Relaxed structures from a DFT study of these cases:
- the reaction Ti(OCH3)2* + CH3OH(g) → Ti(OCH3)3* + H* (on O) at a top Ti atom (originally bonded to 5 O) on bare anatase TiO2(101)
- a top Ti atom (originally bonded to 5 O) carrying 2 OCH3 (the surface has 2 H on its O atoms) on bare anatase TiO2(101)
- a top Ti atom (originally bonded to 5 O) carrying 3 OCH3 (the surface has 3 H on its O atoms) on bare anatase TiO2(101)

They can include metastable forms and reference structures, such as a clean host or a free molecule. Learned potentials proposed many of the starting structures, and made any amorphous part.

A slab (C3H12O131Ti64), relaxed in r2SCAN+rVV10 with the first 48 atoms held:
210
Lattice="12.7285 0 0 -3.7716 12.1569 0 0 0 32.5" pbc="T T F"
O 11.499 0.903 6
O 6.255 2.423 6
O 1.01 3.942 6
O 8.494 5.462 6
O 3.249 6.982 6
O -1.995 8.501 6
O 5.488 10.021 6
O 0.244 11.54 6
O 8.688 0.63 6.66
O 3.443 2.15 6.66
O 10.927 3.67 6.66
O 5.682 5.189 6.66
O 0.438 6.709 6.66
O 7.922 8.229 6.66
O 2.677 9.748 6.66
O -2.568 11.268 6.66
Ti 2.732 0.33 6.878
Ti 10.216 1.849 6.878
Ti 4.971 3.369 6.878
Ti -0.273 4.889 6.878
Ti 7.211 6.408 6.878
Ti 1.966 7.928 6.878
Ti 9.45 9.448 6.878
Ti 4.205 10.967 6.878
Ti 12.449 0.203 7.408
O 1.151 1.494 7.402
Ti 7.205 1.722 7.408
O 8.635 3.014 7.402
Ti 1.96 3.242 7.408
O 3.39 4.533 7.402
Ti 9.444 4.762 7.408
O -1.854 6.053 7.402
Ti 4.199 6.281 7.408
O 5.63 7.573 7.402
Ti -1.045 7.801 7.408
O 0.385 9.092 7.402
Ti 6.439 9.32 7.408
O 7.869 10.612 7.402
Ti 1.194 10.84 7.408
O 2.624 12.132 7.402
O 10.98 1.286 8.378
O 5.735 2.806 8.378
O 0.491 4.326 8.378
O 7.974 5.845 8.378
O 2.73 7.365 8.378
O -2.515 8.884 8.378
O 4.969 10.404 8.378
O -0.276 11.924 8.378
O 2.302 2.992 9.445
O -3.709 12.108 9.443
O 7.555 1.469 9.457
O 9.786 4.508 9.452
O 4.542 6.03 9.451
O -0.699 7.551 9.452
O 6.779 9.067 9.455
O 1.543 10.584 9.459
Ti 11.384 0.991 10.32
Ti 6.15 2.496 10.319
Ti 0.897 4.028 10.32
Ti 8.374 5.543 10.324
Ti 3.135 7.067 10.325
Ti -2.11 8.588 10.323
Ti 5.369 10.111 10.313
Ti 0.149 11.614 10.306
O 4.702 1.223 10.375
O -0.548 2.747 10.381
O 6.939 4.261 10.383
O 1.691 5.788 10.381
O 9.173 7.304 10.379
O 3.935 8.823 10.388
O -1.308 10.34 10.377
O 6.174 11.862 10.383
O 2.373 0.595 10.919
O 9.861 2.113 10.942
O 4.613 3.631 10.922
O -0.633 5.155 10.927
O 6.851 6.67 10.934
O 1.609 8.19 10.947
O 9.091 9.71 10.922
O 3.851 11.23 10.936
Ti 8.437 0.818 11.017
Ti 3.186 2.335 10.98
Ti 10.669 3.865 10.99
Ti 5.419 5.372 10.986
Ti 0.176 6.9 10.99
Ti 7.67 8.413 10.988
Ti 2.431 9.93 11.041
Ti -2.815 11.462 10.974
O 12.245 0.357 11.839
O 6.994 1.867 11.849
O 1.752 3.401 11.839
O 9.232 4.92 11.848
O 3.991 6.437 11.848
O -1.265 7.95 11.847
O 0.981 11.003 11.843
O 6.224 9.482 11.853
O 3.526 2.096 12.941
O -2.491 11.196 12.937
O 8.778 0.562 12.979
O 11.012 3.629 12.959
O 5.758 5.125 12.955
O 0.505 6.642 12.962
O 8 8.176 12.962
O 2.76 9.707 12.987
Ti 12.587 0.114 13.791
Ti 7.35 1.602 13.808
Ti 2.097 3.146 13.803
Ti 9.558 4.654 13.816
Ti 4.329 6.185 13.812
Ti -0.915 7.72 13.817
Ti 6.534 9.254 13.774
O -0.115 9.455 13.837
Ti 1.349 10.73 13.776
O 5.918 0.322 13.885
O 0.667 1.86 13.864
O 8.144 3.368 13.861
O 2.899 4.899 13.868
O 10.379 6.415 13.883
O 5.13 7.939 13.887
O 7.39 10.97 13.895
O 11.077 1.235 14.381
O 5.818 2.733 14.402
O 0.576 4.263 14.422
O 8.054 5.772 14.426
O 2.811 7.292 14.425
O -2.429 8.822 14.442
O -0.201 11.873 14.375
Ti 4.378 1.452 14.463
Ti -0.862 2.986 14.473
Ti 6.608 4.48 14.473
Ti 1.372 6.02 14.476
Ti 8.871 7.527 14.464
O 5.068 10.348 14.479
Ti -1.615 10.594 14.454
Ti 3.643 9.019 14.632
Ti 5.885 12.102 14.556
O 2.977 2.504 15.334
O 7.412 8.568 15.35
O -3.01 11.637 15.33
O 8.219 0.994 15.362
O 10.43 3.992 15.361
O 5.215 5.527 15.354
O -0.016 7.096 15.363
O 2.102 10.092 15.376
O 4.758 1.146 16.415
O -0.476 2.682 16.425
O 7.003 4.13 16.423
O 1.744 5.7 16.427
O 9.239 7.223 16.415
O -1.171 10.322 16.414
O 3.9 8.788 16.461
O 6.342 11.944 16.469
Ti 2.627 9.791 17.232
O 3.298 11.594 17.244
Ti 7.532 8.341 17.252
O 8.609 10.137 17.307
Ti -2.657 11.371 17.345
Ti 8.535 0.64 17.364
O 1.889 0.972 17.363
Ti 3.346 2.243 17.377
Ti 10.761 3.731 17.395
O 4.088 3.998 17.386
Ti 5.593 5.283 17.381
O -1.169 5.545 17.359
Ti 0.311 6.83 17.394
O 6.552 6.856 17.392
O 9.383 2.433 17.496
O 1.169 8.539 17.502
Ti 10.051 6.645 17.84
Ti 5.529 0.556 17.91
Ti 0.316 2.137 17.917
Ti 7.763 3.575 17.925
Ti 2.482 5.094 17.92
Ti -0.425 9.751 17.924
Ti 7.194 11.239 17.994
O 9.286 4.875 18.132
O -1.181 7.907 18.126
O 6.309 9.47 18.056
O 12.383 0.34 18.21
O 7.074 1.758 18.166
O 1.825 3.317 18.187
O 4.047 6.265 18.244
O 1.057 10.943 18.207
H 4.029 7.234 18.286
O 4.272 1.555 18.793
O 11.758 3.095 18.801
O 6.49 4.505 18.81
O 1.227 6.086 18.805
O -1.767 10.628 18.791
O 5.476 11.88 18.774
O 8.772 7.785 18.852
O 3.569 9.475 19.018
H 9.058 8.559 19.357
H 2.948 9.43 19.755
Ti 5.406 9.952 19.839
O 7.327 10.67 19.958
H 6.94 6.823 20.259
O 5.672 8.398 20.627
H 8.275 0.739 20.736
H 5.277 6.392 20.703
H 10.922 0.387 20.854
C 6.095 7.091 20.898
H 8.769 11.803 20.885
C 7.698 11.602 20.966
O 4.675 10.891 21.196
H 3.049 12.123 21.41
C 7.915 0.001 21.46
H 6.388 7.016 21.949
H 7.478 11.18 21.949
H 8.198 0.314 22.469

A slab (C3H12O131Ti64), relaxed in r2SCAN+rVV10 with the first 48 atoms held:
210
Lattice="12.7285 0 0 -3.7716 12.1569 0 0 0 32.5" pbc="T T F"
O 11.499 0.903 6
O 6.255 2.423 6
O 1.01 3.942 6
O 8.494 5.462 6
O 3.249 6.982 6
O -1.995 8.501 6
O 5.488 10.021 6
O 0.244 11.54 6
O 8.688 0.63 6.66
O 3.443 2.15 6.66
O 10.927 3.67 6.66
O 5.682 5.189 6.66
O 0.438 6.709 6.66
O 7.922 8.229 6.66
O 2.677 9.748 6.66
O -2.568 11.268 6.66
Ti 2.732 0.33 6.878
Ti 10.216 1.849 6.878
Ti 4.971 3.369 6.878
Ti -0.273 4.889 6.878
Ti 7.211 6.408 6.878
Ti 1.966 7.928 6.878
Ti 9.45 9.448 6.878
Ti 4.205 10.967 6.878
Ti 12.449 0.203 7.408
O 1.151 1.494 7.402
Ti 7.205 1.722 7.408
O 8.635 3.014 7.402
Ti 1.96 3.242 7.408
O 3.39 4.533 7.402
Ti 9.444 4.762 7.408
O -1.854 6.053 7.402
Ti 4.199 6.281 7.408
O 5.63 7.573 7.402
Ti -1.045 7.801 7.408
O 0.385 9.092 7.402
Ti 6.439 9.32 7.408
O 7.869 10.612 7.402
Ti 1.194 10.84 7.408
O 2.624 12.132 7.402
O 10.98 1.286 8.378
O 5.735 2.806 8.378
O 0.491 4.326 8.378
O 7.974 5.845 8.378
O 2.73 7.365 8.378
O -2.515 8.884 8.378
O 4.969 10.404 8.378
O -0.276 11.924 8.378
O 7.548 1.467 9.45
O 2.301 2.99 9.446
O 9.79 4.51 9.447
O 6.779 9.068 9.45
O -3.708 12.108 9.445
O 4.542 6.033 9.45
O -0.697 7.546 9.458
O 1.542 10.582 9.462
Ti 11.385 0.986 10.321
Ti 6.139 2.508 10.322
Ti 0.896 4.029 10.32
Ti 8.38 5.549 10.322
Ti 3.128 7.07 10.321
Ti -2.099 8.581 10.32
Ti 5.369 10.107 10.321
Ti 0.144 11.613 10.31
O 4.701 1.222 10.378
O -0.545 2.745 10.379
O 6.937 4.267 10.377
O 1.692 5.785 10.382
O 9.179 7.304 10.382
O 3.93 8.823 10.388
O -1.307 10.339 10.379
O 6.168 11.863 10.378
O 2.373 0.593 10.924
O 9.857 2.113 10.93
O 4.613 3.634 10.916
O -0.63 5.152 10.937
O 6.854 6.672 10.935
O 1.609 8.189 10.948
O 9.092 9.712 10.916
O 3.847 11.228 10.945
Ti 8.429 0.825 10.99
Ti 3.185 2.332 10.979
Ti 10.669 3.86 10.983
Ti 5.424 5.379 10.98
Ti 0.18 6.896 11.015
Ti 7.669 8.423 10.983
Ti 2.428 9.932 11.038
Ti -2.821 11.457 10.979
O 12.239 0.353 11.84
O 6.997 1.885 11.845
O 1.755 3.401 11.843
O 9.236 4.913 11.84
O 3.985 6.438 11.848
O 6.226 9.477 11.847
O 0.982 11 11.849
O -1.252 7.957 11.851
O 3.535 2.103 12.94
O 5.747 5.119 12.948
O -2.492 11.195 12.942
O 8.767 0.57 12.956
O 11.011 3.61 12.95
O 0.525 6.644 12.985
O 8.008 8.187 12.951
O 2.744 9.686 13.002
Ti 12.587 0.102 13.803
Ti 7.336 1.623 13.815
Ti 2.09 3.147 13.797
Ti 9.584 4.666 13.806
Ti 4.313 6.194 13.796
Ti -0.894 7.704 13.816
Ti 6.558 9.226 13.799
Ti 1.343 10.73 13.786
O 5.909 0.336 13.858
O 0.669 1.851 13.863
O 8.152 3.371 13.876
O 2.906 4.894 13.895
O 10.395 6.414 13.867
O 5.118 7.947 13.869
O -0.099 9.453 13.866
O 7.382 10.961 13.881
O 11.068 1.223 14.388
O 5.829 2.745 14.436
O 0.578 4.253 14.416
O 8.063 5.784 14.37
O -2.425 8.821 14.433
O 5.059 10.341 14.45
O -0.202 11.872 14.378
Ti 4.381 1.446 14.456
Ti -0.865 2.973 14.473
Ti 6.628 4.501 14.451
O 2.819 7.285 14.484
Ti 8.876 7.536 14.458
Ti -1.621 10.584 14.466
Ti 5.858 12.097 14.478
Ti 1.378 6.003 14.552
Ti 3.651 9.035 14.623
O 2.98 2.494 15.334
O 10.46 4.023 15.347
O 5.25 5.596 15.344
O 7.418 8.528 15.346
O -3.025 11.624 15.336
O 8.203 0.964 15.351
O -0.037 7.084 15.372
O 2.152 10.147 15.399
O 4.771 1.128 16.405
O -0.483 2.657 16.414
O 7.026 4.283 16.412
O 9.229 7.206 16.401
O -1.183 10.31 16.412
O 6.29 11.856 16.406
O 1.696 5.668 16.474
O 3.926 8.793 16.48
H 3.72 7.158 17.109
Ti 3.331 2.257 17.338
Ti 5.543 5.311 17.33
Ti 7.772 8.354 17.322
Ti 2.611 9.81 17.259
O 8.634 10.084 17.331
Ti 8.563 0.73 17.387
O 1.901 0.953 17.373
O 9.353 2.491 17.379
Ti 10.787 3.774 17.394
O 4.105 4.027 17.36
O -1.148 5.517 17.403
Ti 0.288 6.806 17.39
Ti -2.659 11.357 17.379
O 3.381 11.566 17.446
O 1.157 8.548 17.458
O 6.341 7.063 17.672
O 3.91 6.505 17.821
Ti 5.539 0.578 17.912
Ti 0.287 2.091 17.907
Ti 7.771 3.647 17.906
Ti 10.002 6.701 17.917
Ti -0.425 9.733 17.912
Ti 7.058 11.263 17.895
O 7.075 1.814 18.112
O 1.81 3.293 18.133
Ti 2.445 5.085 18.066
O -1.186 7.917 18.104
O 6.364 9.486 18.057
O 12.361 0.286 18.178
O 9.292 4.862 18.168
O 1.073 10.949 18.173
O 9.534 0.049 18.786
O 4.295 1.607 18.778
O 11.745 3.057 18.792
O 6.429 4.513 18.768
O 1.181 6.122 18.847
O 8.76 7.693 18.778
O -1.732 10.65 18.796
Ti 5.226 8.147 18.977
O 3.489 9.078 18.991
H 3.942 3.975 19.916
O 3.409 4.782 19.931
H 4.07 5.556 20.066
O 5.054 6.659 20.148
H 2.093 8.182 20.229
C 2.753 9.054 20.222
H 7.792 9.766 20.186
H 2.162 9.968 20.305
O 5.908 8.953 20.457
H 6.503 10.904 20.723
H 6.97 6.275 20.819
C 6.892 9.883 20.807
H 3.448 8.999 21.061
C 5.946 6.332 21.196
H 5.672 5.356 21.606
H 7.195 9.713 21.844
H 5.893 7.089 21.982

A slab (C3H12O131Ti64), relaxed in r2SCAN+rVV10 with the first 48 atoms held:
210
Lattice="12.7285 0 0 -3.7716 12.1569 0 0 0 32.5" pbc="T T F"
O 11.499 0.903 6
O 6.255 2.423 6
O 1.01 3.942 6
O 8.494 5.462 6
O 3.249 6.982 6
O -1.995 8.501 6
O 5.488 10.021 6
O 0.244 11.54 6
O 8.688 0.63 6.66
O 3.443 2.15 6.66
O 10.927 3.67 6.66
O 5.682 5.189 6.66
O 0.438 6.709 6.66
O 7.922 8.229 6.66
O 2.677 9.748 6.66
O -2.568 11.268 6.66
Ti 2.732 0.33 6.878
Ti 10.216 1.849 6.878
Ti 4.971 3.369 6.878
Ti -0.273 4.889 6.878
Ti 7.211 6.408 6.878
Ti 1.966 7.928 6.878
Ti 9.45 9.448 6.878
Ti 4.205 10.967 6.878
Ti 12.449 0.203 7.408
O 1.151 1.494 7.402
Ti 7.205 1.722 7.408
O 8.635 3.014 7.402
Ti 1.96 3.242 7.408
O 3.39 4.533 7.402
Ti 9.444 4.762 7.408
O -1.854 6.053 7.402
Ti 4.199 6.281 7.408
O 5.63 7.573 7.402
Ti -1.045 7.801 7.408
O 0.385 9.092 7.402
Ti 6.439 9.32 7.408
O 7.869 10.612 7.402
Ti 1.194 10.84 7.408
O 2.624 12.132 7.402
O 10.98 1.286 8.378
O 5.735 2.806 8.378
O 0.491 4.326 8.378
O 7.974 5.845 8.378
O 2.73 7.365 8.378
O -2.515 8.884 8.378
O 4.969 10.404 8.378
O -0.276 11.924 8.378
O 2.302 2.992 9.445
O -3.709 12.109 9.444
O 7.555 1.469 9.457
O 9.786 4.507 9.452
O 4.541 6.03 9.451
O -0.699 7.551 9.451
O 6.779 9.068 9.455
O 1.543 10.584 9.459
Ti 11.384 0.991 10.32
Ti 6.15 2.496 10.319
Ti 0.897 4.028 10.32
Ti 8.374 5.543 10.324
Ti 3.134 7.068 10.325
Ti -2.11 8.588 10.323
Ti 5.37 10.111 10.314
Ti 0.149 11.614 10.305
O 4.701 1.223 10.375
O -0.548 2.747 10.381
O 6.939 4.26 10.383
O 1.691 5.788 10.381
O 9.172 7.304 10.379
O 3.935 8.823 10.388
O -1.308 10.34 10.377
O 6.174 11.861 10.383
O 2.373 0.595 10.919
O 9.861 2.113 10.943
O 4.613 3.632 10.922
O -0.633 5.155 10.927
O 6.851 6.67 10.933
O 1.61 8.191 10.947
O 9.09 9.71 10.922
O 3.851 11.231 10.936
Ti 8.436 0.818 11.017
Ti 3.186 2.335 10.981
Ti 10.668 3.865 10.99
Ti 5.418 5.372 10.987
Ti 0.176 6.901 10.989
Ti 7.67 8.413 10.989
Ti 2.432 9.93 11.041
Ti -2.816 11.462 10.974
O 12.244 0.357 11.839
O 6.993 1.866 11.849
O 1.752 3.401 11.839
O 9.232 4.92 11.848
O 3.992 6.438 11.848
O -1.264 7.95 11.847
O 0.983 11.004 11.843
O 6.223 9.482 11.854
O 3.525 2.096 12.942
O -2.492 11.197 12.936
O 8.777 0.56 12.98
O 11.011 3.629 12.959
O 5.758 5.126 12.955
O 0.505 6.644 12.962
O 7.998 8.176 12.961
O 2.761 9.707 12.989
Ti 12.586 0.116 13.791
Ti 7.349 1.602 13.809
Ti 2.096 3.147 13.802
Ti 9.557 4.655 13.816
Ti 4.329 6.184 13.812
Ti -0.916 7.721 13.816
Ti 6.534 9.254 13.776
O -0.115 9.456 13.836
Ti 1.348 10.731 13.772
O 5.918 0.322 13.888
O 0.665 1.861 13.863
O 8.143 3.368 13.858
O 2.897 4.9 13.867
O 10.379 6.415 13.88
O 5.128 7.94 13.891
O 7.388 10.971 13.896
O 11.076 1.235 14.382
O 5.817 2.733 14.402
O 0.575 4.264 14.422
O 8.053 5.773 14.424
O 2.811 7.292 14.43
O -2.429 8.823 14.439
O -0.201 11.873 14.375
Ti 4.377 1.453 14.465
Ti -0.864 2.987 14.474
Ti 6.608 4.48 14.474
Ti 1.37 6.02 14.475
Ti 8.871 7.527 14.463
O 5.067 10.347 14.485
Ti -1.616 10.595 14.453
Ti 3.642 9.019 14.637
Ti 5.884 12.104 14.559
O 2.975 2.507 15.333
O 7.414 8.568 15.347
O -3.01 11.639 15.329
O 8.22 0.999 15.362
O 10.427 3.992 15.361
O 5.214 5.525 15.354
O -0.017 7.098 15.362
O 2.099 10.089 15.375
O 4.752 1.15 16.417
O -0.48 2.682 16.425
O 7.003 4.129 16.423
O 1.742 5.7 16.425
O 9.247 7.221 16.41
O -1.173 10.323 16.413
O 3.894 8.79 16.474
O 6.337 11.947 16.475
Ti 2.615 9.801 17.227
O 3.285 11.606 17.224
Ti 7.535 8.342 17.253
O 8.612 10.138 17.303
Ti -2.658 11.374 17.344
Ti 8.525 0.64 17.367
O 1.886 0.973 17.363
Ti 3.343 2.246 17.378
Ti 10.757 3.729 17.397
O 4.086 3.998 17.39
Ti 5.596 5.284 17.377
O -1.167 5.543 17.359
Ti 0.31 6.83 17.394
O 6.559 6.85 17.389
O 9.381 2.431 17.499
O 1.166 8.542 17.504
Ti 10.053 6.642 17.837
Ti 5.524 0.561 17.913
Ti 0.313 2.136 17.917
Ti 7.761 3.574 17.928
Ti 2.483 5.095 17.916
Ti -0.429 9.751 17.924
Ti 7.192 11.229 17.991
O 9.285 4.875 18.133
O -1.182 7.906 18.127
O 6.321 9.463 18.053
O 12.379 0.338 18.206
O 7.069 1.761 18.162
O 1.821 3.319 18.185
O 4.047 6.274 18.224
H 4.029 7.244 18.221
O 1.051 10.946 18.208
O 4.265 1.558 18.795
O 11.756 3.095 18.802
O 6.489 4.507 18.811
O 1.229 6.088 18.805
O -1.771 10.628 18.791
O 5.449 11.858 18.773
O 8.779 7.788 18.852
O 3.547 9.542 19.035
H 9.084 8.568 19.337
H 2.906 9.532 19.755
Ti 5.371 10.014 19.852
O 7.316 10.692 19.959
H 6.945 6.894 20.233
H 5.278 6.427 20.624
O 5.647 8.44 20.604
H 8.744 11.893 20.822
H 10.855 0.385 20.886
C 6.081 7.132 20.857
C 7.69 11.634 20.955
O 4.731 10.872 21.303
H 6.352 7.034 21.912
H 7.551 11.189 21.943
C 4.546 10.583 22.66
H 4.777 9.532 22.87
H 3.508 10.785 22.943
H 5.194 11.221 23.268

A slab (C3H12O131Ti64), relaxed in r2SCAN+rVV10 with the first 48 atoms held:
210
Lattice="12.7285 0 0 -3.7716 12.1569 0 0 0 32.5" pbc="T T F"
O 11.499 0.903 6
O 6.255 2.423 6
O 1.01 3.942 6
O 8.494 5.462 6
O 3.249 6.982 6
O -1.995 8.501 6
O 5.488 10.021 6
O 0.244 11.54 6
O 8.688 0.63 6.66
O 3.443 2.15 6.66
O 10.927 3.67 6.66
O 5.682 5.189 6.66
O 0.438 6.709 6.66
O 7.922 8.229 6.66
O 2.677 9.748 6.66
O -2.568 11.268 6.66
Ti 2.732 0.33 6.878
Ti 10.216 1.849 6.878
Ti 4.971 3.369 6.878
Ti -0.273 4.889 6.878
Ti 7.211 6.408 6.878
Ti 1.966 7.928 6.878
Ti 9.45 9.448 6.878
Ti 4.205 10.967 6.878
Ti 12.449 0.203 7.408
O 1.151 1.494 7.402
Ti 7.205 1.722 7.408
O 8.635 3.014 7.402
Ti 1.96 3.242 7.408
O 3.39 4.533 7.402
Ti 9.444 4.762 7.408
O -1.854 6.053 7.402
Ti 4.199 6.281 7.408
O 5.63 7.573 7.402
Ti -1.045 7.801 7.408
O 0.385 9.092 7.402
Ti 6.439 9.32 7.408
O 7.869 10.612 7.402
Ti 1.194 10.84 7.408
O 2.624 12.132 7.402
O 10.98 1.286 8.378
O 5.735 2.806 8.378
O 0.491 4.326 8.378
O 7.974 5.845 8.378
O 2.73 7.365 8.378
O -2.515 8.884 8.378
O 4.969 10.404 8.378
O -0.276 11.924 8.378
O 7.546 1.468 9.45
O 2.302 2.99 9.448
O 9.789 4.511 9.444
O -3.708 12.109 9.445
O 4.544 6.033 9.455
O -0.696 7.546 9.457
O 6.778 9.067 9.451
O 1.541 10.582 9.463
Ti 11.385 0.986 10.32
Ti 6.134 2.504 10.321
Ti 0.898 4.028 10.322
Ti 8.379 5.552 10.321
Ti 3.124 7.074 10.312
Ti -2.098 8.582 10.32
Ti 5.367 10.107 10.32
Ti 0.146 11.61 10.312
O 4.698 1.223 10.378
O -0.545 2.744 10.379
O 6.936 4.268 10.379
O 1.693 5.786 10.382
O 9.178 7.304 10.38
O 3.93 8.822 10.389
O -1.31 10.341 10.377
O 6.167 11.863 10.379
O 2.372 0.594 10.929
O 9.856 2.114 10.925
O 4.612 3.633 10.919
O -0.631 5.153 10.934
O 6.854 6.671 10.942
O 1.609 8.189 10.946
O 9.091 9.712 10.915
O 3.846 11.229 10.941
Ti 8.429 0.825 10.99
Ti 3.183 2.33 10.984
Ti 10.669 3.86 10.978
Ti 5.431 5.373 10.986
Ti 0.179 6.896 11.018
Ti 7.67 8.426 10.985
Ti 2.427 9.934 11.047
Ti -2.821 11.458 10.981
O 12.236 0.352 11.841
O 6.991 1.883 11.845
O 1.754 3.405 11.846
O 9.237 4.913 11.837
O -1.254 7.957 11.849
O 6.225 9.478 11.846
O 0.976 11 11.849
O 3.979 6.438 11.851
O 3.536 2.109 12.945
O 11.009 3.609 12.947
O -2.498 11.193 12.942
O 8.767 0.58 12.952
O 5.74 5.119 12.962
O 0.52 6.642 12.984
O 8.009 8.194 12.95
O 2.745 9.697 12.998
Ti 12.585 0.102 13.803
Ti 7.325 1.616 13.812
Ti 2.091 3.146 13.805
Ti 9.587 4.673 13.801
Ti 4.29 6.213 13.761
Ti -0.891 7.702 13.819
Ti 6.554 9.226 13.795
Ti 1.347 10.722 13.793
O 5.905 0.333 13.86
O 0.665 1.853 13.863
O 8.145 3.375 13.871
O 2.91 4.894 13.91
O 10.394 6.414 13.862
O 5.121 7.944 13.874
O -0.102 9.451 13.863
O 7.384 10.959 13.887
O 11.067 1.223 14.391
O 0.576 4.256 14.415
O 8.062 5.787 14.358
O -2.428 8.82 14.433
O 5.056 10.349 14.421
O -0.207 11.87 14.37
Ti 4.371 1.441 14.465
O 5.828 2.743 14.454
Ti -0.865 2.975 14.467
Ti 6.646 4.488 14.457
O 2.809 7.296 14.457
Ti 8.876 7.538 14.458
Ti -1.621 10.582 14.464
Ti 5.857 12.095 14.472
Ti 1.375 6.007 14.559
Ti 3.653 9.037 14.643
O 8.195 0.96 15.347
O 2.964 2.478 15.339
O 10.459 4.028 15.343
O 7.408 8.514 15.35
O -3.028 11.621 15.337
O 5.24 5.615 15.355
O -0.042 7.081 15.373
O 2.14 10.129 15.403
O 4.754 1.101 16.403
O -0.488 2.669 16.416
O 7.066 4.304 16.415
O 9.23 7.2 16.397
O -1.185 10.307 16.407
O 6.273 11.851 16.402
O 1.706 5.679 16.47
O 3.969 8.842 16.468
Ti 5.376 5.413 17.234
O 9.321 2.513 17.346
O 4.115 3.981 17.32
Ti 7.767 8.358 17.321
Ti 2.637 9.763 17.269
O 8.616 10.078 17.327
Ti 8.534 0.705 17.378
O 1.888 0.936 17.379
Ti 3.309 2.242 17.365
Ti 10.81 3.785 17.389
O -1.146 5.505 17.416
Ti 0.317 6.795 17.405
Ti -2.672 11.348 17.376
O 3.377 11.558 17.443
O 1.164 8.536 17.468
O 6.395 7.003 17.747
Ti 7.831 3.632 17.841
Ti 5.529 0.555 17.901
Ti 0.297 2.093 17.904
O 3.986 6.389 17.941
Ti 10.009 6.716 17.914
Ti -0.423 9.731 17.906
Ti 7.034 11.243 17.889
Ti 2.536 5.13 18.041
O 6.326 9.461 18.007
O 7.068 1.818 18.103
O 1.815 3.289 18.126
O -1.174 7.908 18.102
O 12.345 0.28 18.165
O 9.273 4.866 18.18
O 1.068 10.937 18.179
O 9.519 0.051 18.777
O 4.305 1.591 18.783
O 11.736 3.048 18.791
O 1.201 6.107 18.846
O 8.788 7.719 18.773
O -1.744 10.633 18.79
O 6.329 4.414 18.853
Ti 5.218 8.043 18.959
O 3.524 9.082 18.993
H 5.697 3.807 19.265
O 3.342 4.763 19.982
H 3.931 5.605 20.149
H 7.881 9.703 20.06
C 2.833 9.147 20.244
O 4.825 6.73 20.314
H 2.209 10.043 20.266
H 2.202 8.259 20.355
O 6.027 8.838 20.394
H 6.552 10.822 20.555
H 2.664 4.725 20.663
C 6.98 9.82 20.679
H 3.556 9.19 21.059
C 5.334 6.526 21.614
H 5.794 5.534 21.674
H 7.298 9.719 21.721
H 6.077 7.285 21.856
H 4.52 6.584 22.346
